Relaxed surfaces of MoTaTe4 (Pmn21)

Miller indices refer to the conventional cell with roughly a = 3.6 Å, b = 6.4 Å, c = 13.8 Å. A slab's termination, or an adsorbate's site, needn't be the most stable one. Unless it was free, the lattice is the bulk crystal's, which may come from another functional.

A (001) slab (2 Mo, 2 Ta and 8 Te atoms), relaxed in r2SCAN+D4 with the first 4 atoms held:
12
Lattice="3.5489 0 0 0 6.5158 0 0 0 25.8449" pbc="T T F"
Te 1.774 2.166 10.9
Te 0 5.427 11.583
Te 0 2.14 14.262
Te 1.774 5.291 14.923
Te 1.774 4.355 7.449
Te 0 1.217 8.061
Mo 0 3.744 9.423
Ta 1.774 6.094 9.589
Mo 1.774 2.781 16.222
Ta 0 0.426 16.398
Te 0 4.349 17.767
Te 1.774 1.114 18.405

A (112) slab (8 Mo, 8 Ta and 32 Te atoms), relaxed in r2SCAN+D4 with the first 14 atoms held:
48
Lattice="7.4196 0 0 3.395 14.9826 0 0 0 26.9959" pbc="T T F"
Ta 2.806 3.19 11.923
Mo 7.315 2.846 12.244
Te 7.019 0.287 13.118
Te 9.542 11.569 13.125
Mo 7.305 9.883 13.236
Te 3.403 0.867 13.439
Te 5.829 12.191 13.408
Te 5.078 3.864 13.592
Te 5.904 7.575 13.563
Ta 4.395 9.866 13.707
Te 2.1 8.197 13.791
Te 1.371 4.485 13.878
Ta 1.108 1.894 14.757
Mo 5.618 1.549 15.078
Te 3.086 3.506 7.325
Te 6.876 4.708 7.935
Ta 4.604 4.177 9.378
Mo 1.696 4.049 9.532
Te 3.933 12.092 9.503
Te 7.708 13.089 9.855
Te 1.251 1.56 10.244
Te 5.125 1.883 10.548
Te 7.643 8.861 10.667
Mo 9.119 11.034 10.698
Te 6.976 5.248 10.829
Te 3.975 9.35 10.817
Te 3.2 5.803 10.975
Ta 6.212 11.155 10.955
Te 8.609 13.956 15.907
Mo 5.58 8.653 16.012
Te 7.776 10.388 15.957
Te 4.91 14.414 16.144
Te 4.073 10.943 16.236
Te 4.226 6.335 16.449
Te 3.384 2.825 16.469
Te 7.761 6.834 16.529
Ta 2.65 8.653 16.491
Te 7.127 3.141 16.831
Mo 3.737 0.503 17.478
Ta 6.643 0.608 17.526
Mo 3.774 7.493 18.756
Te 5.903 9.271 18.821
Ta 8.294 7.47 19.014
Te 2.264 9.741 19.105
Te 4.913 14.914 19.051
Te 5.095 0.991 19.675
Te 2.394 5.439 19.764
Te 6.006 6.763 20.343

A (110) slab (8 Mo, 8 Ta and 32 Te atoms), relaxed in r2SCAN+D4:
48
Lattice="7.4196 0 0 0 13.6245 0 0 0 27.8552" pbc="T T F"
Te 3.424 5.176 7.241
Te 7.222 6.539 7.238
Te 2.01 0.529 8.603
Te 5.852 1.723 8.601
Ta 4.948 6.719 8.755
Mo 2.029 6.666 8.958
Te 3.537 8.86 9.484
Te 7.317 8.34 9.573
Mo 7.223 0.197 10.252
Ta 4.307 0.3 10.265
Te 1.55 4.758 10.67
Te 5.468 5.19 10.818
Te 2.027 12.224 10.859
Te 5.756 11.745 10.961
Ta 3.13 6.926 11.538
Te 3.815 2.215 12.041
Mo 0.203 6.746 11.965
Te 0.095 1.775 12.22
Te 1.682 8.956 12.625
Te 5.427 8.348 12.659
Mo 5.314 0.032 12.903
Ta 2.357 0.222 13.251
Te 3.681 5.421 13.83
Te 7.346 4.873 13.884
Te 3.879 11.685 13.972
Te 0.124 12.233 14.025
Ta 1.449 7.034 14.604
Mo 5.911 6.844 14.952
Te 5.798 1.536 15.196
Te 2.123 2.144 15.23
Te 3.711 8.588 15.635
Te 7.41 9.027 15.814
Mo 3.602 13.559 15.89
Ta 0.675 0.113 16.318
Te 5.47 4.933 16.895
Te 1.778 5.411 16.996
Te 5.757 12.002 17.038
Te 2.256 11.57 17.185
Mo 4.002 7.009 17.603
Ta 6.918 7.113 17.59
Te 3.909 1.528 18.283
Te 0.268 2.048 18.371
Mo 1.776 13.478 18.897
Ta 6.277 13.531 19.101
Te 1.795 7.341 19.253
Te 5.373 8.536 19.254
Te 0.381 11.988 20.614
Te 4.003 13.351 20.617

A (011) slab (4 Mo, 4 Ta and 16 Te atoms), relaxed in r2SCAN+D4 with the first 10 atoms held:
24
Lattice="3.5489 0 0 0 15.1024 0 0 0 27.0102" pbc="T T F"
Mo 1.774 6.827 11.614
Ta 1.774 14.245 11.753
Te 0 12.162 12.01
Te 0 1.19 12.599
Te 1.774 9.09 13.328
Te 0 6.168 13.682
Te 1.774 14.182 14.652
Te 1.774 3.145 15.157
Mo 0 1.104 15.436
Ta 0 8.463 15.453
Te 1.774 5.852 7.374
Te 1.774 11.598 8.437
Te 1.774 0.242 9.174
Ta 0 5.761 9.515
Mo 0 13.339 9.59
Te 0 8.375 10.199
Te 1.774 4.161 10.927
Te 0 11.152 16.183
Te 1.774 6.946 16.941
Mo 1.774 9.592 17.508
Ta 1.774 2.025 17.607
Te 0 15.015 17.932
Te 0 3.775 18.852
Te 0 9.505 19.586

A (012) slab (6 Mo, 6 Ta and 24 Te atoms), relaxed in r2SCAN+D4 with the first 20 atoms held:
36
Lattice="3.5489 0 0 0 18.8533 0 0 0 31.3914" pbc="T T F"
Te 1.774 4.032 12.159
Mo 1.774 10.93 12.354
Te 1.774 8.2 12.64
Te 1.774 0.012 12.946
Mo 0 2.179 13.061
Te 1.774 13.614 13.277
Te 0 10.947 14.524
Ta 1.774 3.671 14.881
Te 0 5.88 15.047
Te 0 16.417 15.252
Ta 0 13.681 15.491
Te 0 1.772 15.775
Te 1.774 8.536 16.867
Mo 1.774 15.433 17.063
Te 1.774 12.704 17.348
Te 1.774 4.516 17.655
Mo 0 6.683 17.769
Te 1.774 18.118 17.985
Te 0 15.451 19.233
Ta 1.774 8.175 19.59
Te 1.774 18.172 7.401
Te 1.774 14.407 7.944
Mo 0 16.426 8.465
Te 1.774 8.551 8.72
Ta 1.774 18.016 10.202
Te 0 1.386 10.301
Te 0 11.913 10.508
Ta 0 9.217 10.758
Te 0 16.122 11.14
Te 0 2.131 20.016
Ta 0 18.209 20.166
Te 0 10.214 20.26
Te 0 6.255 20.511
Mo 1.774 1.077 21.771
Te 1.774 17.236 22.058
Te 0 1.692 23.755

A (012) slab (10 Mo, 10 Ta and 40 Te atoms), relaxed in r2SCAN+D4 with the first 20 atoms held:
60
Lattice="3.5489 0 0 0 18.8533 0 0 0 40.8088" pbc="T T F"
Te 1.774 8.536 16.867
Mo 1.774 15.433 17.063
Te 1.774 12.704 17.348
Te 1.774 4.516 17.655
Mo 0 6.683 17.769
Te 1.774 18.118 17.985
Te 0 15.451 19.233
Ta 1.774 8.175 19.59
Te 0 10.384 19.755
Te 0 2.067 19.96
Ta 0 18.185 20.199
Te 0 6.276 20.484
Te 1.774 13.039 21.576
Mo 1.774 1.084 21.771
Te 1.774 17.208 22.057
Te 1.774 9.019 22.364
Mo 0 11.186 22.478
Te 1.774 3.768 22.694
Te 0 1.102 23.941
Ta 1.774 12.679 24.299
Te 1.774 18.147 7.44
Te 1.774 14.384 7.974
Mo 0 16.402 8.503
Te 1.774 8.634 8.664
Ta 1.774 17.988 10.244
Te 0 1.358 10.329
Te 0 11.927 10.537
Ta 0 9.232 10.72
Te 0 16.095 11.176
Te 1.774 3.996 12.151
Mo 1.774 10.915 12.372
Te 1.774 8.169 12.57
Te 1.774 18.845 12.995
Mo 0 2.147 13.086
Te 1.774 13.596 13.275
Te 0 10.935 14.53
Ta 1.774 3.654 14.884
Te 0 5.873 15.045
Te 0 16.412 15.254
Ta 0 13.677 15.492
Te 0 1.768 15.804
Te 0 14.887 24.478
Te 0 6.562 24.661
Ta 0 3.833 24.915
Te 0 10.773 25.188
Te 1.774 17.553 26.296
Mo 1.774 5.579 26.477
Te 1.774 2.851 26.794
Te 1.774 13.511 27.078
Mo 0 15.672 27.2
Te 1.774 8.255 27.377
Te 0 5.543 28.683
Ta 1.774 17.217 28.975
Te 0 11.107 29.428
Te 0 0.399 29.648
Ta 0 8.326 29.561
Te 0 15.3 29.937
Mo 1.774 10.046 31.177
Te 1.774 7.354 31.453
Te 0 10.655 33.161

A (010) slab (4 Mo, 4 Ta and 16 Te atoms), relaxed in r2SCAN+D4:
24
Lattice="3.5489 0 0 0 13.6245 0 0 0 30.1148" pbc="T T F"
Te 1.774 5.736 7.255
Mo 0 6.743 9.073
Te 1.774 8.737 9.578
Te 1.774 0.976 10.307
Te 0 4.611 10.734
Ta 1.774 6.631 11.408
Ta 0 13.557 12.185
Te 1.774 11.511 12.766
Te 0 8.112 13.041
Te 0 1.986 13.941
Te 1.774 5.332 13.994
Mo 1.774 13.617 14.55
Mo 0 6.805 15.565
Te 0 12.144 16.121
Te 1.774 8.798 16.174
Te 1.774 1.3 17.073
Te 0 4.699 17.349
Ta 1.774 6.745 17.93
Ta 0 13.443 18.707
Te 1.774 11.423 19.38
Te 0 7.788 19.808
Te 0 1.925 20.537
Mo 1.774 13.556 21.042
Te 0 12.548 22.86

A (017) slab (12 Mo, 12 Ta and 48 Te atoms), relaxed in r2SCAN+D4 with the first 35 atoms held:
72
Lattice="3.5489 0 0 0 47.602 0 0 0 28.523" pbc="T T F"
Te 0 17.445 11.51
Te 0 6.089 11.718
Mo 1.774 11.243 11.706
Te 0 27.605 11.748
Ta 1.774 35.057 11.897
Te 1.774 30.92 12.026
Te 0 43.302 12.813
Mo 0 39.103 12.918
Te 1.774 20.276 13.045
Ta 0 15.186 13.071
Te 1.774 46.51 13.082
Te 1.774 9.012 13.304
Te 0 23.689 13.375
Te 0 12.332 13.583
Mo 1.774 17.486 13.571
Te 0 33.849 13.613
Ta 1.774 41.301 13.762
Te 1.774 37.163 13.89
Te 0 1.943 14.678
Mo 0 45.346 14.783
Te 1.774 5.152 14.947
Ta 0 21.429 14.936
Te 1.774 26.519 14.91
Te 1.774 15.255 15.169
Te 0 29.932 15.24
Te 0 18.575 15.448
Mo 1.774 23.73 15.435
Te 0 40.092 15.478
Ta 1.774 47.544 15.627
Te 1.774 43.406 15.755
Te 0 8.186 16.543
Mo 0 3.987 16.648
Te 1.774 11.395 16.812
Ta 0 27.672 16.801
Te 1.774 32.762 16.775
Te 1.774 27.6 7.494
Te 1.774 1.145 7.821
Te 0 4.953 7.798
Te 0 30.811 9.037
Ta 0 2.701 9.291
Te 1.774 7.791 9.278
Mo 0 26.584 9.266
Te 1.774 34.008 9.347
Te 0 11.219 9.642
Te 1.774 24.569 9.814
Mo 1.774 4.99 9.888
Ta 1.774 28.821 10.026
Te 0 37.067 10.905
Te 1.774 14.05 11.132
Mo 0 32.851 11.062
Ta 0 8.943 11.199
Te 1.774 40.26 11.207
Te 1.774 2.702 11.42
Te 1.774 21.513 17.056
Te 0 36.25 17.099
Mo 1.774 29.984 17.304
Te 0 24.796 17.368
Te 0 46.311 17.356
Ta 1.774 6.188 17.484
Te 1.774 2.042 17.672
Mo 0 10.199 18.516
Ta 0 33.918 18.622
Te 0 14.519 18.878
Te 1.774 27.764 18.919
Mo 1.774 36.218 19.144
Te 0 4.954 19.214
Te 0 31.056 19.23
Ta 1.774 12.416 19.308
Te 1.774 8.258 19.54
Te 0 37.74 20.557
Te 1.774 34.033 20.744
Te 0 11.216 21.082

A (013) slab (6 Mo, 6 Ta and 24 Te atoms), relaxed in r2SCAN+D4 with the first 16 atoms held:
36
Lattice="3.5489 0 0 0 23.827 0 0 0 27.8271" pbc="T T F"
Te 1.774 21.041 11.621
Te 1.774 16.86 11.973
Te 0 10.014 12.239
Te 0 5.785 12.558
Te 0 0.279 12.926
Mo 0 15.222 13.224
Ta 0 3.15 13.333
Te 1.774 13.074 13.54
Te 0 19.242 14.439
Mo 1.774 5.178 14.528
Ta 1.774 17.044 14.714
Te 1.774 7.992 14.902
Te 1.774 2.559 15.347
Te 1.774 22.205 15.699
Te 0 15.359 15.965
Te 0 11.13 16.284
Te 1.774 20.596 7.726
Te 1.774 11.352 8.202
Te 0 0.435 8.835
Te 1.774 7.742 9.443
Mo 0 9.826 9.562
Ta 0 21.662 9.583
Te 0 13.913 10.676
Mo 1.774 23.663 10.838
Ta 1.774 11.713 10.987
Te 1.774 2.673 11.142
Te 0 5.567 16.702
Mo 0 20.539 16.939
Ta 0 8.463 17.029
Te 1.774 18.379 17.305
Mo 1.774 10.505 18.231
Ta 1.774 22.396 18.388
Te 0 0.7 18.644
Te 1.774 7.934 19.086
Te 0 20.697 19.694
Te 0 11.577 20.007

A (025) slab (10 Mo, 10 Ta and 40 Te atoms), relaxed in r2SCAN+D4 with the first 29 atoms held:
60
Lattice="3.5489 0 0 0 42.4723 0 0 0 29.0251" pbc="T T F"
Ta 0 33.946 11.782
Te 0 26.145 12.205
Ta 1.774 23.931 12.286
Mo 0 3.509 12.732
Te 1.774 1.342 12.859
Mo 1.774 35.862 13.15
Te 0 12.386 13.214
Te 0 17.902 13.331
Te 0 22.143 13.385
Te 1.774 28.986 13.721
Te 1.774 33.181 13.736
Te 1.774 38.633 13.769
Ta 0 15.209 13.872
Te 0 7.408 14.296
Ta 1.774 5.194 14.376
Mo 0 27.244 14.822
Te 1.774 25.078 14.949
Mo 1.774 17.125 15.24
Te 0 36.121 15.305
Te 0 41.637 15.421
Te 0 3.406 15.475
Te 1.774 10.249 15.811
Te 1.774 14.444 15.827
Te 1.774 19.896 15.859
Ta 0 38.944 15.962
Te 0 31.143 16.386
Ta 1.774 28.929 16.466
Mo 0 8.507 16.913
Te 1.774 6.34 17.039
Te 1.774 0.031 7.429
Te 1.774 9.34 7.708
Te 1.774 38.82 8.385
Mo 0 40.884 8.68
Te 0 12.872 9.167
Te 1.774 23.823 9.478
Ta 0 10.214 9.662
Te 1.774 33.057 9.824
Te 0 2.406 10.085
Ta 1.774 0.186 10.23
Te 1.774 20.118 10.407
Mo 0 22.185 10.7
Mo 1.774 12.09 11.105
Te 0 36.6 11.196
Te 0 40.879 11.373
Te 1.774 5.251 11.619
Te 1.774 9.385 11.621
Te 1.774 14.904 11.646
Mo 1.774 40.858 17.314
Te 0 17.339 17.438
Te 0 22.955 17.567
Te 0 27.176 17.631
Ta 0 20.206 18.019
Te 1.774 38.218 17.953
Ta 1.774 10.225 18.511
Te 0 12.328 18.943
Te 0 41.743 19.197
Mo 1.774 22.105 19.428
Te 0 8.422 19.669
Te 1.774 19.461 20.008
Te 0 22.947 21.325

A (032) slab (12 Mo, 12 Ta and 48 Te atoms), relaxed in r2SCAN+D4 with the first 43 atoms held:
72
Lattice="3.5489 0 0 0 42.9006 0 0 0 31.4651" pbc="T T F"
Te 0 40.013 11.913
Te 0 19.47 12.585
Mo 0 24.579 12.643
Te 1.774 26.639 12.646
Te 0 8.061 12.834
Te 1.774 15.213 12.839
Ta 1.774 10.16 12.865
Te 0 1.894 13.669
Te 1.774 4.838 13.719
Ta 0 31.867 13.668
Te 1.774 37.642 13.658
Mo 1.774 17.791 13.78
Te 0 12.072 13.983
Te 0 34.43 14.654
Mo 0 39.538 14.712
Te 1.774 41.599 14.715
Te 0 23.021 14.903
Ta 1.774 25.12 14.934
Te 1.774 30.173 14.908
Ta 0 3.926 15.737
Te 1.774 9.701 15.727
Te 0 16.854 15.738
Te 1.774 19.798 15.788
Mo 1.774 32.751 15.85
Te 0 27.032 16.052
Te 0 6.489 16.724
Mo 0 11.598 16.781
Te 1.774 13.659 16.784
Te 1.774 2.232 16.977
Te 0 37.981 16.972
Ta 1.774 40.08 17.003
Ta 0 18.886 17.806
Te 1.774 24.661 17.797
Te 0 31.814 17.807
Mo 1.774 4.81 17.919
Te 1.774 34.758 17.857
Te 0 41.992 18.121
Te 0 21.449 18.793
Mo 0 26.558 18.851
Te 1.774 28.619 18.854
Te 0 10.041 19.041
Te 1.774 17.192 19.046
Ta 1.774 12.139 19.073
Te 1.774 35.995 7.12
Te 1.774 2.446 7.386
Te 1.774 39.552 8.431
Mo 0 37.499 8.552
Te 1.774 7.991 9.218
Ta 0 2.057 9.494
Te 1.774 17.28 9.474
Te 0 4.553 10.529
Te 1.774 11.602 10.46
Mo 0 9.558 10.597
Te 1.774 0.28 10.673
Te 0 35.967 10.781
Ta 1.774 38.099 10.812
Te 1.774 23.055 11.222
Te 1.774 32.245 11.546
Ta 0 16.951 11.595
Mo 1.774 2.828 11.723
Ta 0 33.843 19.864
Te 0 4.513 19.972
Mo 1.774 19.758 19.956
Te 0 13.691 20.565
Te 0 36.408 20.962
Ta 1.774 27.167 21.126
Te 1.774 32.124 21.123
Te 0 25.028 21.156
Te 0 19.427 22.013
Mo 1.774 34.664 22.052
Te 0 28.725 22.603
Te 0 34.261 24.09

A (032) slab (18 Mo, 18 Ta and 72 Te atoms), relaxed in r2SCAN+D4 with the first 42 atoms held:
108
Lattice="3.5489 0 0 0 42.9006 0 0 0 37.673" pbc="T T F"
Ta 0 3.926 15.737
Te 1.774 9.701 15.727
Te 0 16.854 15.738
Te 1.774 19.798 15.788
Mo 1.774 32.751 15.85
Te 0 27.032 16.052
Te 0 6.489 16.724
Mo 0 11.598 16.781
Te 1.774 13.659 16.784
Te 1.774 2.232 16.977
Te 0 37.981 16.972
Ta 1.774 40.08 17.003
Ta 0 18.886 17.806
Te 1.774 24.661 17.797
Te 0 31.814 17.807
Mo 1.774 4.81 17.919
Te 1.774 34.758 17.857
Te 0 41.992 18.121
Te 0 21.449 18.793
Mo 0 26.558 18.851
Te 1.774 28.619 18.854
Te 0 10.041 19.041
Te 1.774 17.192 19.046
Ta 1.774 12.139 19.073
Te 0 3.874 19.877
Te 1.774 6.817 19.926
Ta 0 33.846 19.876
Te 1.774 39.621 19.866
Mo 1.774 19.77 19.988
Te 0 14.052 20.191
Te 1.774 0.678 20.923
Te 0 36.409 20.862
Mo 0 41.518 20.92
Te 0 25.001 21.111
Ta 1.774 27.099 21.142
Te 1.774 32.152 21.116
Ta 0 5.905 21.945
Te 1.774 11.68 21.935
Te 0 18.834 21.946
Te 1.774 21.777 21.996
Mo 1.774 34.73 22.057
Te 0 29.012 22.26
Te 1.774 36.02 7.099
Te 1.774 2.439 7.384
Te 1.774 39.574 8.423
Mo 0 37.519 8.538
Te 1.774 7.929 9.248
Ta 0 2.065 9.492
Te 1.774 17.387 9.461
Te 0 4.565 10.517
Te 1.774 11.544 10.452
Mo 0 9.501 10.621
Te 1.774 0.291 10.68
Te 0 35.983 10.764
Ta 1.774 38.113 10.797
Te 1.774 22.904 11.324
Te 1.774 32.359 11.519
Ta 0 17.014 11.57
Mo 1.774 2.842 11.715
Te 0 40.016 11.909
Te 1.774 26.522 12.528
Te 0 19.515 12.592
Mo 0 24.478 12.695
Te 1.774 15.241 12.757
Te 0 8.023 12.878
Ta 1.774 10.134 12.873
Ta 0 31.953 13.628
Te 1.774 37.655 13.648
Te 0 1.898 13.657
Te 1.774 4.839 13.716
Mo 1.774 17.795 13.792
Te 0 12.053 13.969
Te 0 34.453 14.652
Mo 0 39.542 14.712
Te 1.774 41.602 14.716
Te 1.774 30.191 14.818
Ta 1.774 25.111 14.948
Te 0 22.999 14.95
Te 0 8.468 23.032
Mo 0 13.577 22.979
Te 1.774 15.662 22.974
Te 1.774 4.197 23.21
Te 0 40.011 23.235
Ta 1.774 42.135 23.202
Ta 0 20.87 24
Te 1.774 26.639 24.008
Te 0 33.806 24.017
Mo 1.774 6.74 24.134
Te 1.774 36.734 24.073
Te 0 0.783 24.692
Mo 0 28.536 25.049
Te 1.774 30.622 25.046
Te 0 23.432 25.091
Ta 1.774 14.206 25.247
Te 0 12.064 25.291
Te 1.774 19.165 25.272
Ta 0 35.825 26.081
Te 0 6.375 26.18
Mo 1.774 21.707 26.194
Te 0 15.759 26.726
Te 0 38.391 27.17
Ta 1.774 29.163 27.317
Te 1.774 34.107 27.339
Te 0 27.021 27.36
Te 0 21.351 28.241
Mo 1.774 36.649 28.266
Te 0 30.71 28.802
Te 0 36.259 30.306

A (130) slab (12 Mo, 12 Ta and 48 Te atoms), relaxed in r2SCAN+D4:
72
Lattice="12.4823 0 0 0 13.6245 0 0 0 26.9511" pbc="T T F"
Te 4.04 5.577 7.356
Te 12.307 8.167 7.625
Te 8.801 1.281 7.863
Te 4.405 12.666 7.856
Mo 1.941 6.842 8.401
Ta 6.598 0.142 8.874
Te 7.362 5.844 9.246
Te 9.138 8.024 9.296
Ta 4.734 6.959 9.547
Te 0.804 4.791 9.577
Te 3.023 9.031 9.553
Te 11.871 1.001 9.667
Te 1.217 12.472 9.76
Mo 11.509 6.819 9.949
Te 5.488 2.227 10.101
Mo 9.284 0.071 10.192
Te 7.583 11.636 10.183
Ta 3.635 0.18 10.395
Ta 1.779 6.964 11.053
Te 10.269 4.847 11.245
Te 6.272 8.492 11.4
Te 12.392 8.906 11.396
Te 4.156 5.336 11.521
Mo 6.246 13.595 11.594
Te 2.339 2.129 11.755
Mo 8.508 6.841 11.781
Te 4.386 11.686 11.895
Te 10.75 12.071 11.852
Te 8.553 1.668 12.015
Ta 0.552 0.117 12.256
Ta 11.207 6.883 12.914
Te 7.251 4.879 13.104
Te 3.127 8.371 13.197
Te 1.119 5.367 13.257
Te 9.393 8.919 13.337
Mo 3.224 0.058 13.383
Te 11.779 2.107 13.614
Mo 5.467 6.87 13.568
Te 7.571 12.18 13.694
Te 5.563 1.558 13.754
Te 1.439 11.691 13.847
Ta 9.966 0.071 14.037
Ta 8.138 6.93 14.695
Te 0.137 8.48 14.936
Te 4.304 4.874 15.056
Te 10.423 5.259 15.099
Mo 0.183 0.029 15.17
Te 6.351 8.941 15.196
Mo 2.444 6.782 15.357
Te 4.534 12.148 15.43
Te 2.419 1.68 15.551
Te 8.781 2.094 15.555
Te 10.904 11.659 15.706
Ta 6.911 0.152 15.898
Ta 5.055 6.992 16.556
Te 1.108 4.824 16.768
Mo 11.888 6.883 16.759
Te 3.203 9.039 16.85
Mo 9.664 0.007 17.002
Te 7.474 5.66 17.191
Te 9.302 7.813 17.284
Ta 3.956 0.146 17.404
Te 5.667 2.219 17.398
Te 7.886 11.604 17.374
Te 12.035 1.212 17.655
Te 1.329 12.656 17.705
Ta 2.092 6.954 18.077
Mo 6.749 0.03 18.55
Te 4.285 5.854 19.095
Te 12.371 8.093 19.089
Te 8.865 1.355 19.326
Te 4.651 12.389 19.595

A (023) slab (8 Mo, 8 Ta and 32 Te atoms), relaxed in r2SCAN+D4 with the first 24 atoms held:
48
Lattice="3.5489 0 0 0 33.5351 0 0 0 28.9966" pbc="T T F"
Ta 0 11.503 12.299
Te 0 14.245 12.446
Te 1.774 30.414 12.744
Te 1.774 6.215 12.939
Ta 1.774 20.345 12.937
Te 1.774 2.124 13.155
Te 0 22.508 13.411
Mo 0 4.254 13.572
Te 0 18.339 13.555
Te 0 27.599 13.605
Te 1.774 10.274 14.001
Mo 1.774 13.017 14.101
Ta 0 30.169 14.946
Te 0 32.912 15.093
Te 1.774 15.546 15.392
Ta 1.774 5.476 15.584
Te 1.774 24.882 15.586
Te 1.774 20.791 15.802
Te 0 7.64 16.058
Te 0 3.47 16.202
Mo 0 22.921 16.219
Te 0 12.73 16.252
Te 1.774 28.941 16.648
Mo 1.774 31.684 16.748
Te 1.774 26.188 7.458
Te 1.774 2.239 7.567
Te 1.774 31.967 7.58
Mo 0 0.36 8.374
Ta 0 26.466 9.581
Te 0 29.157 9.805
Te 1.774 17.156 10.143
Te 1.774 11.163 10.177
Te 1.774 20.976 10.205
Ta 1.774 1.689 10.323
Te 0 3.88 10.738
Mo 0 19.074 10.967
Te 0 33.216 10.979
Te 1.774 25.136 11.25
Mo 1.774 27.882 11.47
Ta 0 15.335 17.562
Te 0 18.106 17.82
Ta 1.774 24.21 18.194
Te 0 32.02 18.797
Te 0 22.188 18.886
Te 0 26.154 19.105
Te 1.774 14.101 19.293
Mo 1.774 16.809 19.402
Te 0 17.127 21.454
